Relaxed structures from a DFT study of F on S's site beside a vacancy of S in the same plane in free-standing monolayer 2H-MoS2

They can include metastable forms and reference structures, such as a clean host or a free molecule. Learned potentials proposed many of the starting structures, and made any amorphous part.

A slab (FMo36S70, charge +2, net moment 1 μB), relaxed in r2SCAN+rVV10:
107
Lattice="19.0338 0 0 -9.5169 16.4837 0 0 0 19" pbc="T T F"
S -1.617 4.575 7.847
S -0.021 1.818 7.874
S 3.176 1.857 7.948
S 15.893 1.86 7.916
S 1.591 4.583 7.918
S 14.273 4.604 7.946
S -3.198 7.31 7.936
S 0.016 7.303 7.927
S 6.345 1.847 8.008
S 9.521 1.844 8.018
S 12.701 1.845 7.997
S 4.752 4.593 8.02
S 7.926 4.589 8.036
S 11.1 4.589 8.022
S 3.18 7.314 8.018
S 6.343 7.325 8.045
S 9.508 7.327 8.042
S 12.674 7.328 8.012
S -4.769 10.068 8.001
S -1.585 10.073 7.979
S 1.598 10.064 8.009
S 4.765 10.065 8.039
S 7.927 10.066 8.045
S 11.092 10.067 8.029
S -6.354 12.812 8.005
S -3.174 12.822 7.996
S 0.011 12.824 8.005
S 3.187 12.821 8.024
S 6.351 12.813 8.028
S 9.511 12.805 8.02
S -7.953 15.545 7.958
S 7.946 15.545 7.97
S -4.76 15.571 7.983
S -1.581 15.577 8.004
S 1.6 15.576 8.012
S 4.781 15.577 8.003
Mo 1.541 2.742 9.445
Mo -1.564 2.811 9.397
Mo -0.068 5.436 9.425
Mo -0.003 0.017 9.476
Mo 3.141 0.018 9.507
Mo 6.335 0.008 9.549
Mo 15.913 0.044 9.521
Mo 14.33 2.776 9.511
Mo -3.125 5.466 9.452
Mo -1.587 8.198 9.491
Mo 1.571 8.212 9.545
Mo 14.283 8.226 9.545
Mo -3.172 10.979 9.543
Mo -0.001 10.977 9.547
Mo -4.767 13.741 9.547
Mo 9.524 0.007 9.563
Mo 12.716 0.018 9.556
Mo 4.735 2.751 9.554
Mo 7.928 2.75 9.576
Mo 11.122 2.756 9.566
Mo 3.131 5.474 9.56
Mo 6.332 5.492 9.593
Mo 9.519 5.495 9.591
Mo 12.708 5.495 9.558
Mo 4.747 8.23 9.593
Mo 7.926 8.238 9.603
Mo 11.106 8.239 9.586
Mo 3.172 10.983 9.579
Mo 6.345 10.99 9.596
Mo 9.516 10.988 9.59
Mo 12.688 10.985 9.568
Mo -7.936 13.743 9.558
Mo -1.587 13.737 9.552
Mo 1.595 13.742 9.565
Mo 7.939 13.748 9.572
Mo 4.776 13.752 9.574
F -0.023 1.881 10.673
S 15.995 1.955 11.034
S 1.423 4.503 11.028
S -3.12 7.245 11.046
S -0.06 7.212 11.034
S 3.087 1.848 11.055
S 6.322 1.829 11.113
S 9.53 1.834 11.121
S 12.748 1.859 11.095
S 4.714 4.564 11.124
S 7.926 4.571 11.142
S 11.133 4.577 11.127
S 14.381 4.583 11.061
S 3.133 7.298 11.12
S 9.524 7.322 11.15
S 12.714 7.318 11.119
S -1.588 10.026 11.077
S 1.564 10.045 11.107
S -4.742 10.057 11.105
S 4.747 10.07 11.143
S 11.114 10.075 11.138
S -6.344 12.832 11.112
S -3.176 12.817 11.099
S -0.003 12.813 11.105
S 3.178 12.831 11.124
S 6.353 12.841 11.136
S 9.524 12.836 11.13
S -7.961 15.619 11.069
S -4.793 15.588 11.085
S -1.593 15.571 11.106
S 1.606 15.582 11.112
S 4.81 15.618 11.099
S 7.97 15.629 11.081
S 6.331 7.318 11.153
S 7.931 10.077 11.152

A slab (FMo36S70, charge +2, net moment 3 μB), relaxed in r2SCAN+rVV10:
107
Lattice="19.0338 0 0 -9.5169 16.4837 0 0 0 19" pbc="T T F"
S 0.027 1.791 7.85
S 15.848 1.823 7.884
S 3.183 1.856 7.947
S -1.613 4.565 7.947
S 1.62 4.578 7.913
S -3.21 7.32 7.947
S 0.027 7.344 7.911
S -7.942 15.531 7.945
S 7.945 15.531 7.948
S 6.348 1.844 8.009
S 9.519 1.844 8.021
S 12.692 1.845 7.997
S 4.764 4.59 8.012
S 7.931 4.587 8.036
S 11.1 4.59 8.025
S 14.261 4.608 7.965
S 3.185 7.319 8.009
S 6.348 7.323 8.037
S 9.513 7.324 8.041
S 12.675 7.326 8.023
S -4.771 10.067 8.003
S -1.589 10.08 7.977
S 1.599 10.078 7.996
S 4.765 10.065 8.025
S 7.93 10.06 8.034
S 11.096 10.062 8.026
S -6.35 12.807 8.001
S -3.176 12.823 7.996
S 0.005 12.827 8
S 3.18 12.819 8.01
S 6.348 12.805 8.01
S 9.515 12.796 8.007
S -4.758 15.569 7.983
S -1.584 15.577 8.006
S 1.592 15.576 8.007
S 4.762 15.56 7.984
Mo 1.55 2.747 9.437
Mo 17.444 2.68 9.357
Mo -0.012 5.514 9.41
Mo 0.003 -0.001 9.455
Mo 3.14 0.013 9.504
Mo 12.711 0.01 9.549
Mo 15.893 0.018 9.498
Mo 14.321 2.766 9.514
Mo -3.155 5.505 9.481
Mo -1.586 8.208 9.492
Mo 1.578 8.232 9.537
Mo -3.175 10.983 9.544
Mo 0.001 10.983 9.542
Mo -4.768 13.74 9.547
Mo 11.098 13.737 9.549
Mo 6.334 0.007 9.552
Mo 9.522 0.006 9.564
Mo 7.928 2.749 9.579
Mo 4.741 2.751 9.551
Mo 11.117 2.755 9.57
Mo 3.146 5.477 9.55
Mo 6.336 5.493 9.589
Mo 9.519 5.494 9.594
Mo 12.7 5.494 9.573
Mo -4.754 8.235 9.559
Mo 4.753 8.235 9.581
Mo 7.928 8.237 9.597
Mo 11.103 8.24 9.59
Mo 3.174 10.987 9.567
Mo 6.347 10.987 9.581
Mo 9.516 10.984 9.581
Mo 12.687 10.985 9.568
Mo -1.589 13.737 9.552
Mo 1.593 13.741 9.559
Mo 4.771 13.743 9.557
Mo 7.937 13.737 9.552
F -0.028 1.833 10.656
S 3.086 1.85 11.046
S 15.978 1.899 11.033
S 1.447 4.53 11.022
S -0.039 7.251 11.045
S 6.321 1.829 11.115
S 9.527 1.831 11.124
S 12.743 1.85 11.092
S 4.722 4.567 11.12
S 7.925 4.572 11.142
S 11.122 4.573 11.135
S 14.362 4.583 11.071
S -3.128 7.276 11.067
S 3.14 7.305 11.108
S 6.331 7.321 11.146
S 9.52 7.324 11.15
S 12.706 7.322 11.129
S -1.586 10.033 11.073
S -4.746 10.068 11.112
S 1.572 10.057 11.102
S 4.75 10.072 11.131
S 7.93 10.077 11.143
S 11.109 10.078 11.137
S -6.348 12.832 11.109
S -3.178 12.819 11.1
S -0.002 12.814 11.102
S 3.179 12.829 11.113
S 6.352 12.836 11.119
S 9.519 12.833 11.118
S -7.966 15.611 11.06
S -4.797 15.588 11.085
S -1.595 15.569 11.107
S 1.606 15.578 11.108
S 4.804 15.6 11.088
S 7.966 15.617 11.057

A slab (FMo36S70, charge +1), relaxed in r2SCAN+rVV10:
107
Lattice="19.0338 0 0 -9.5169 16.4837 0 0 0 19" pbc="T T F"
S -1.617 4.577 7.846
S -0.023 1.818 7.881
S 3.176 1.857 7.95
S 15.892 1.861 7.919
S 1.591 4.584 7.92
S 14.272 4.605 7.947
S -3.199 7.311 7.937
S 0.016 7.305 7.928
S 6.345 1.846 8.008
S 9.521 1.843 8.018
S 12.698 1.844 7.996
S 4.753 4.593 8.017
S 7.926 4.589 8.034
S 11.099 4.59 8.018
S 3.179 7.315 8.015
S 6.342 7.325 8.041
S 9.508 7.326 8.038
S 12.674 7.328 8.009
S -4.769 10.068 7.999
S -1.585 10.076 7.978
S 1.597 10.066 8.005
S 4.763 10.066 8.035
S 7.926 10.066 8.041
S 11.093 10.067 8.027
S -6.353 12.812 8.005
S -3.174 12.822 7.997
S 0.01 12.824 8.005
S 3.186 12.821 8.022
S 6.35 12.814 8.027
S 9.511 12.805 8.019
S -7.953 15.545 7.96
S 7.946 15.546 7.971
S -4.759 15.57 7.986
S -1.58 15.576 8.006
S 1.599 15.576 8.012
S 4.78 15.577 8.002
Mo 1.541 2.743 9.448
Mo -1.565 2.816 9.4
Mo -0.069 5.437 9.424
Mo -0.004 0.016 9.48
Mo 3.141 0.018 9.51
Mo 15.913 0.044 9.522
Mo 14.328 2.776 9.512
Mo -3.126 5.466 9.451
Mo -1.588 8.199 9.492
Mo 1.572 8.212 9.543
Mo 14.281 8.225 9.545
Mo -3.173 10.979 9.545
Mo 0 10.977 9.549
Mo -4.766 13.74 9.55
Mo 6.336 0.008 9.553
Mo 9.524 0.007 9.566
Mo 12.715 0.018 9.557
Mo 4.736 2.752 9.555
Mo 7.928 2.752 9.577
Mo 11.12 2.758 9.567
Mo 3.131 5.478 9.558
Mo 6.331 5.493 9.592
Mo 9.52 5.495 9.59
Mo 12.708 5.498 9.557
Mo 4.748 8.231 9.59
Mo 7.926 8.239 9.601
Mo 11.104 8.239 9.585
Mo 3.171 10.984 9.578
Mo 6.344 10.989 9.594
Mo 9.516 10.987 9.589
Mo 12.689 10.985 9.569
Mo -7.936 13.743 9.56
Mo -1.586 13.737 9.555
Mo 1.595 13.741 9.567
Mo 7.937 13.747 9.572
Mo 4.774 13.752 9.574
F -0.022 1.882 10.679
S 15.993 1.955 11.038
S 1.425 4.506 11.031
S -3.122 7.246 11.049
S -0.059 7.215 11.037
S 3.089 1.849 11.056
S 6.323 1.831 11.116
S 9.53 1.835 11.124
S 12.746 1.86 11.096
S 4.715 4.568 11.126
S 7.926 4.573 11.144
S 11.132 4.579 11.13
S 14.379 4.584 11.063
S 3.134 7.301 11.122
S 12.712 7.319 11.122
S -1.587 10.026 11.078
S 1.566 10.045 11.111
S -4.743 10.055 11.11
S 4.746 10.07 11.144
S 11.113 10.074 11.14
S -6.344 12.83 11.115
S -3.176 12.815 11.103
S -0.002 12.812 11.11
S 3.178 12.83 11.127
S 6.351 12.839 11.137
S 9.522 12.834 11.132
S -7.961 15.618 11.073
S -4.792 15.588 11.089
S -1.592 15.571 11.111
S 1.606 15.582 11.116
S 4.809 15.617 11.103
S 7.967 15.627 11.084
S 6.331 7.319 11.154
S 9.523 7.323 11.15
S 7.93 10.076 11.153

A slab (FMo36S70, charge +1, net moment 2 μB), relaxed in r2SCAN+rVV10:
107
Lattice="19.0338 0 0 -9.5169 16.4837 0 0 0 19" pbc="T T F"
S 0.025 1.795 7.852
S 15.85 1.829 7.885
S 3.181 1.859 7.947
S -1.612 4.567 7.927
S 1.613 4.58 7.916
S -3.205 7.318 7.946
S 0.024 7.34 7.914
S -7.943 15.534 7.945
S 7.944 15.533 7.947
S 6.348 1.845 8.004
S 9.52 1.844 8.015
S 12.694 1.846 7.996
S 4.761 4.592 8.01
S 7.931 4.587 8.031
S 11.102 4.59 8.022
S 14.268 4.608 7.966
S 3.183 7.319 8.007
S 6.346 7.324 8.032
S 9.513 7.324 8.036
S 12.678 7.326 8.019
S -4.769 10.067 8
S -1.588 10.079 7.975
S 1.598 10.075 7.994
S 4.764 10.065 8.021
S 7.929 10.06 8.029
S 11.097 10.062 8.021
S -6.349 12.808 7.997
S -3.174 12.823 7.991
S 0.006 12.827 7.995
S 3.18 12.819 8.006
S 6.348 12.805 8.007
S 9.515 12.797 8.003
S -4.758 15.57 7.98
S -1.582 15.578 8
S 1.593 15.576 8.002
S 4.763 15.563 7.982
Mo 1.549 2.749 9.441
Mo 17.447 2.692 9.361
Mo -0.023 5.511 9.421
Mo 0.003 0.001 9.456
Mo 3.141 0.014 9.503
Mo 6.336 0.007 9.549
Mo 12.71 0.011 9.547
Mo 15.894 0.021 9.499
Mo 14.321 2.766 9.517
Mo -3.145 5.505 9.485
Mo -1.585 8.212 9.495
Mo 1.575 8.231 9.539
Mo -3.173 10.985 9.542
Mo 0.001 10.984 9.541
Mo -4.766 13.74 9.544
Mo -1.587 13.739 9.548
Mo 11.099 13.737 9.547
Mo 9.522 0.006 9.56
Mo 4.742 2.751 9.55
Mo 7.928 2.75 9.575
Mo 11.117 2.754 9.567
Mo 3.145 5.479 9.552
Mo 6.336 5.493 9.586
Mo 9.52 5.494 9.59
Mo 12.702 5.494 9.571
Mo -4.751 8.235 9.558
Mo 4.752 8.235 9.58
Mo 7.928 8.237 9.593
Mo 11.104 8.239 9.586
Mo 3.173 10.987 9.564
Mo 6.345 10.987 9.578
Mo 9.517 10.984 9.578
Mo 12.688 10.985 9.565
Mo 1.592 13.741 9.556
Mo 4.77 13.743 9.555
Mo 7.937 13.738 9.551
F -0.027 1.834 10.663
S 3.089 1.849 11.049
S 15.978 1.903 11.034
S 1.446 4.531 11.026
S 6.323 1.829 11.114
S 9.526 1.831 11.123
S 12.74 1.849 11.095
S 4.723 4.568 11.121
S 7.925 4.572 11.141
S 11.122 4.573 11.134
S 14.364 4.584 11.072
S -3.125 7.278 11.07
S -0.042 7.253 11.051
S 3.141 7.307 11.11
S 6.332 7.321 11.145
S 9.52 7.323 11.148
S 12.707 7.323 11.128
S -1.585 10.039 11.077
S -4.745 10.07 11.11
S 1.572 10.059 11.103
S 4.749 10.073 11.131
S 7.929 10.077 11.141
S 11.11 10.077 11.135
S -6.346 12.832 11.108
S -3.176 12.821 11.099
S -0.002 12.816 11.102
S 3.178 12.83 11.113
S 6.351 12.836 11.119
S 9.52 12.832 11.117
S -7.964 15.61 11.06
S -4.794 15.587 11.084
S -1.593 15.57 11.106
S 1.604 15.577 11.108
S 4.803 15.6 11.088
S 7.965 15.616 11.057

A slab (FMo36S70, net moment 1 μB), relaxed in r2SCAN+rVV10:
107
Lattice="19.0338 0 0 -9.5169 16.4837 0 0 0 19" pbc="T T F"
S -1.603 4.563 7.84
S 0 1.824 7.872
S 15.855 1.837 7.898
S 1.616 4.579 7.906
S -3.191 7.305 7.947
S 0.015 7.34 7.907
S 6.347 1.844 8.017
S 9.515 1.842 8.027
S 12.683 1.839 7.999
S 3.18 1.856 7.954
S 4.763 4.591 8.018
S 7.932 4.587 8.044
S 11.104 4.588 8.03
S 14.279 4.598 7.962
S 3.184 7.321 8.008
S 6.349 7.325 8.046
S 12.682 7.324 8.023
S -4.766 10.065 8.011
S -1.589 10.086 7.98
S 1.596 10.079 8.001
S 4.765 10.069 8.036
S 7.931 10.064 8.048
S 11.099 10.064 8.039
S -6.351 12.811 8.017
S -3.177 12.826 8.007
S 0.004 12.83 8.009
S 3.18 12.822 8.023
S 6.349 12.813 8.028
S 9.514 12.803 8.026
S -7.95 15.546 7.966
S 7.944 15.545 7.969
S -4.761 15.571 7.997
S -1.586 15.577 8.015
S 1.589 15.575 8.016
S 4.765 15.568 8
S 9.515 7.324 8.05
Mo 1.546 2.765 9.436
Mo 17.416 2.77 9.374
Mo -0.044 5.478 9.385
Mo -0.006 0.021 9.473
Mo 3.139 0.019 9.519
Mo 15.896 0.033 9.515
Mo 14.311 2.761 9.515
Mo -3.096 5.454 9.463
Mo 3.138 5.481 9.548
Mo -1.585 8.212 9.492
Mo 1.572 8.224 9.532
Mo -0.001 10.984 9.549
Mo 6.333 0.009 9.564
Mo 9.519 0.006 9.574
Mo 12.705 0.013 9.559
Mo 4.739 2.752 9.559
Mo 7.926 2.75 9.587
Mo 11.114 2.752 9.575
Mo 6.334 5.492 9.597
Mo 9.524 5.492 9.601
Mo 12.716 5.493 9.568
Mo -4.744 8.22 9.555
Mo 4.75 8.234 9.588
Mo 7.93 8.238 9.608
Mo 11.111 8.236 9.597
Mo -6.341 10.983 9.58
Mo -3.172 10.983 9.553
Mo 3.169 10.987 9.577
Mo 6.345 10.99 9.596
Mo 9.519 10.986 9.597
Mo -7.936 13.745 9.567
Mo -4.767 13.742 9.561
Mo -1.589 13.739 9.563
Mo 1.59 13.742 9.57
Mo 4.769 13.748 9.573
Mo 7.937 13.747 9.572
F -0.052 1.872 10.665
S 15.967 1.934 11.046
S 1.423 4.531 11.025
S -0.055 7.224 11.031
S 6.318 1.833 11.126
S 9.525 1.833 11.134
S 3.079 1.86 11.054
S 12.736 1.851 11.101
S 4.711 4.57 11.126
S 11.138 4.575 11.139
S 14.394 4.571 11.071
S -3.102 7.24 11.058
S 3.129 7.303 11.112
S 12.723 7.313 11.133
S -1.584 10.031 11.081
S 1.565 10.045 11.108
S -4.736 10.051 11.119
S 4.745 10.071 11.143
S 11.116 10.073 11.149
S -6.346 12.831 11.124
S -3.177 12.817 11.113
S -0.004 12.812 11.114
S 3.175 12.829 11.128
S 6.35 12.841 11.136
S 9.52 12.837 11.136
S -7.969 15.624 11.076
S -4.796 15.591 11.099
S -1.595 15.571 11.121
S 1.601 15.578 11.122
S 4.802 15.611 11.102
S 7.962 15.633 11.078
S 7.926 4.574 11.152
S 6.328 7.32 11.156
S 9.526 7.321 11.16
S 7.93 10.077 11.158

A slab (FMo36S70, net moment 1 μB), relaxed in r2SCAN+rVV10:
107
Lattice="19.0338 0 0 -9.5169 16.4837 0 0 0 19" pbc="T T F"
S -0.029 1.814 7.928
S 15.902 1.87 7.94
S -1.603 4.577 7.858
S 1.587 4.588 7.931
S -3.192 7.312 7.931
S 0.016 7.317 7.92
S -7.889 15.521 7.896
S 7.89 15.522 7.908
S 6.331 1.85 8.019
S 9.515 1.845 8.023
S 12.699 1.846 8
S 3.149 1.87 7.978
S 4.75 4.587 8.02
S 7.924 4.585 8.035
S 11.102 4.586 8.019
S 14.28 4.601 7.952
S 3.178 7.323 8.003
S 6.341 7.32 8.031
S 9.51 7.32 8.028
S 12.68 7.322 8.003
S -4.76 10.062 7.986
S -1.583 10.082 7.967
S 1.594 10.073 7.992
S 4.756 10.066 8.017
S 7.923 10.059 8.017
S 11.1 10.059 8.005
S -6.332 12.798 7.977
S -3.167 12.825 7.987
S 0.007 12.831 7.997
S 3.175 12.824 8.008
S 6.33 12.802 7.996
S 9.511 12.797 7.982
S -4.751 15.578 7.984
S -1.583 15.582 8.007
S 1.592 15.58 8.01
S 4.766 15.581 7.995
Mo -1.559 2.836 9.441
Mo -0.064 5.467 9.426
Mo 9.521 16.407 9.374
Mo 3.145 0.013 9.508
Mo 15.9 0.036 9.516
Mo 1.515 2.775 9.492
Mo 14.328 2.773 9.52
Mo -3.113 5.477 9.45
Mo -4.747 8.224 9.536
Mo -1.586 8.212 9.485
Mo 1.572 8.225 9.533
Mo -6.338 10.98 9.548
Mo -3.17 10.982 9.534
Mo -0.001 10.984 9.539
Mo -7.922 13.73 9.513
Mo -4.762 13.736 9.536
Mo 7.923 13.737 9.524
Mo 6.335 0.007 9.557
Mo 9.521 0.008 9.568
Mo 12.708 0.015 9.556
Mo 4.722 2.755 9.569
Mo 7.922 2.752 9.582
Mo 11.119 2.757 9.57
Mo 3.137 5.496 9.554
Mo 6.329 5.493 9.589
Mo 9.52 5.494 9.587
Mo 12.712 5.497 9.555
Mo 4.747 8.238 9.576
Mo 7.926 8.238 9.585
Mo 11.107 8.237 9.571
Mo 3.167 10.988 9.563
Mo 6.34 10.988 9.57
Mo 9.516 10.984 9.557
Mo -1.586 13.739 9.551
Mo 1.591 13.743 9.56
Mo 4.767 13.747 9.556
F -0.082 2.21 10.803
S 15.976 1.928 11.046
S 1.451 4.566 11.042
S -0.058 7.241 11.037
S -3.115 7.256 11.047
S -7.977 15.607 11.035
S 7.985 15.626 11.04
S 3.071 1.839 11.071
S 6.314 1.831 11.122
S 9.526 1.836 11.127
S 12.743 1.856 11.098
S 4.711 4.578 11.128
S 7.925 4.578 11.142
S 11.134 4.582 11.128
S 14.389 4.588 11.063
S 3.137 7.32 11.113
S 6.331 7.327 11.141
S 9.523 7.328 11.138
S 12.714 7.322 11.113
S -1.587 10.035 11.07
S -4.742 10.056 11.096
S 1.566 10.054 11.101
S 4.748 10.076 11.127
S 7.932 10.082 11.128
S 11.111 10.079 11.116
S -6.349 12.827 11.091
S -3.178 12.815 11.094
S -0.003 12.813 11.103
S 3.178 12.829 11.115
S 6.355 12.839 11.11
S 9.521 12.839 11.084
S -4.794 15.579 11.084
S -1.594 15.568 11.113
S 1.603 15.578 11.115
S 4.803 15.605 11.093

A slab (FMo36S70, charge +1), relaxed in HSE06:
107
Lattice="18.902 0 0 -9.451 16.3696 0 0 0 19" pbc="T T F"
S -0.027 1.806 7.897
S 15.786 1.849 7.929
S -1.606 4.544 7.859
S 1.578 4.553 7.931
S -3.177 7.258 7.944
S 0.017 7.251 7.936
S 3.151 1.845 7.961
S 6.3 1.833 8.013
S 9.454 1.83 8.02
S 12.609 1.831 7.998
S 4.719 4.561 8.022
S 7.871 4.557 8.037
S 11.022 4.558 8.021
S 14.175 4.575 7.952
S 3.157 7.266 8.02
S 6.298 7.275 8.044
S 9.442 7.276 8.041
S 12.586 7.278 8.014
S -4.736 9.998 8.004
S -1.574 10.005 7.983
S 1.586 9.996 8.009
S 4.73 9.997 8.038
S 7.872 9.997 8.044
S 11.016 9.998 8.031
S -6.31 12.724 8.011
S -3.153 12.733 8.002
S 0.009 12.735 8.008
S 3.164 12.732 8.025
S 6.306 12.725 8.031
S 9.445 12.718 8.025
S -7.901 15.439 7.972
S 7.892 15.439 7.982
S -4.729 15.463 7.993
S -1.571 15.468 8.009
S 1.587 15.467 8.014
S 4.748 15.469 8.008
Mo -1.559 2.799 9.407
Mo -0.068 5.401 9.427
Mo -0.006 0.014 9.487
Mo 3.119 0.018 9.514
Mo 6.292 0.007 9.55
Mo 15.802 0.042 9.523
Mo 1.531 2.726 9.454
Mo 14.227 2.756 9.508
Mo -3.104 5.428 9.451
Mo -1.577 8.142 9.49
Mo 1.562 8.156 9.541
Mo 14.182 8.167 9.542
Mo -3.151 10.903 9.541
Mo 0 10.901 9.544
Mo -4.734 13.644 9.548
Mo 9.458 0.007 9.56
Mo 12.626 0.018 9.552
Mo 4.704 2.734 9.553
Mo 7.873 2.733 9.572
Mo 11.042 2.738 9.561
Mo 3.11 5.442 9.556
Mo 6.287 5.455 9.587
Mo 9.454 5.457 9.585
Mo 12.62 5.46 9.553
Mo 4.715 8.175 9.586
Mo 7.871 8.182 9.595
Mo 11.027 8.182 9.58
Mo 3.148 10.908 9.573
Mo 6.3 10.913 9.589
Mo 9.45 10.911 9.585
Mo 12.601 10.908 9.566
Mo -1.576 13.642 9.551
Mo 1.583 13.646 9.562
Mo 11.02 13.647 9.558
Mo 4.741 13.656 9.57
Mo 7.882 13.651 9.57
F -0.024 1.875 10.681
S 15.87 1.939 11.032
S 1.422 4.482 11.026
S -3.101 7.198 11.04
S -0.058 7.169 11.03
S 3.073 1.837 11.051
S 6.28 1.819 11.104
S 9.463 1.823 11.11
S 12.655 1.846 11.082
S 4.684 4.538 11.115
S 7.872 4.542 11.13
S 11.055 4.547 11.116
S 14.276 4.551 11.054
S 3.114 7.253 11.112
S 6.287 7.269 11.14
S 9.457 7.272 11.137
S 12.623 7.268 11.111
S -4.71 9.985 11.098
S -1.576 9.957 11.067
S 1.555 9.976 11.099
S 4.713 10.001 11.132
S 7.875 10.006 11.141
S 11.036 10.003 11.127
S -6.3 12.739 11.105
S -3.153 12.726 11.091
S -0.002 12.723 11.097
S 3.155 12.741 11.114
S 6.306 12.748 11.126
S 9.456 12.743 11.122
S -7.904 15.505 11.069
S -4.757 15.479 11.08
S -1.581 15.463 11.098
S 1.594 15.473 11.102
S 4.772 15.507 11.092
S 7.907 15.513 11.079

A slab (FMo36S70, net moment 1 μB), relaxed in HSE06:
107
Lattice="18.902 0 0 -9.451 16.3696 0 0 0 19" pbc="T T F"
S 0.004 1.808 7.88
S 15.741 1.822 7.903
S -1.591 4.53 7.853
S 1.607 4.542 7.918
S 0.016 7.292 7.916
S 3.157 1.843 7.965
S 6.303 1.831 8.023
S 9.448 1.829 8.031
S 12.593 1.826 8.003
S 4.73 4.558 8.024
S 7.876 4.556 8.048
S 11.026 4.556 8.033
S 14.179 4.567 7.966
S -3.169 7.255 7.954
S 3.162 7.271 8.015
S 6.304 7.274 8.05
S 12.594 7.274 8.028
S -4.733 9.995 8.017
S -1.579 10.017 7.987
S 1.584 10.009 8.008
S 4.731 9.999 8.04
S 11.022 9.995 8.043
S -6.306 12.722 8.022
S -3.155 12.737 8.013
S 0.003 12.741 8.015
S 3.156 12.733 8.027
S 6.304 12.723 8.032
S 9.449 12.715 8.029
S -7.895 15.437 7.974
S 7.889 15.436 7.977
S -4.728 15.464 8.004
S -1.576 15.469 8.021
S 1.576 15.466 8.021
S 4.73 15.459 8.004
S 9.449 7.274 8.054
S 7.876 9.995 8.051
Mo 1.54 2.742 9.445
Mo 17.294 2.744 9.371
Mo -0.04 5.446 9.389
Mo -0.006 0.017 9.474
Mo 3.118 0.018 9.521
Mo 15.783 0.029 9.513
Mo 14.208 2.743 9.512
Mo -3.081 5.419 9.459
Mo 3.119 5.444 9.546
Mo -1.575 8.157 9.493
Mo 1.561 8.169 9.532
Mo -0.001 10.908 9.548
Mo 6.29 0.008 9.562
Mo 9.452 0.006 9.571
Mo 12.616 0.012 9.555
Mo 4.708 2.732 9.558
Mo 7.871 2.731 9.584
Mo 11.036 2.734 9.571
Mo 6.291 5.455 9.593
Mo 9.458 5.455 9.596
Mo 12.626 5.455 9.564
Mo -4.712 8.163 9.553
Mo 4.717 8.178 9.585
Mo 7.875 8.182 9.603
Mo 11.033 8.18 9.593
Mo -6.297 10.907 9.577
Mo -3.151 10.908 9.551
Mo 3.147 10.911 9.574
Mo 6.301 10.914 9.591
Mo 9.453 10.911 9.592
Mo -7.881 13.648 9.563
Mo -4.734 13.646 9.559
Mo -1.579 13.644 9.562
Mo 1.578 13.647 9.568
Mo 4.734 13.652 9.569
Mo 7.88 13.65 9.567
F -0.049 1.861 10.657
S 15.845 1.916 11.036
S 1.423 4.507 11.018
S -3.083 7.191 11.05
S -0.054 7.181 11.027
S 3.066 1.845 11.05
S 6.277 1.82 11.116
S 9.459 1.821 11.122
S 12.645 1.838 11.089
S 4.682 4.54 11.116
S 7.872 4.543 11.139
S 11.059 4.544 11.127
S 14.289 4.54 11.06
S 3.11 7.254 11.103
S 6.286 7.271 11.144
S 9.46 7.271 11.147
S 12.633 7.262 11.121
S -4.705 9.982 11.108
S -1.575 9.963 11.072
S 1.555 9.977 11.099
S 4.713 10.001 11.131
S 7.875 10.007 11.145
S 11.038 10.003 11.137
S -6.302 12.741 11.114
S -3.155 12.728 11.103
S -0.004 12.724 11.104
S 3.152 12.74 11.117
S 9.453 12.747 11.123
S 6.305 12.75 11.124
S -7.912 15.51 11.068
S -4.761 15.481 11.091
S -1.584 15.463 11.11
S 1.589 15.471 11.11
S 4.765 15.5 11.091
S 7.902 15.519 11.068
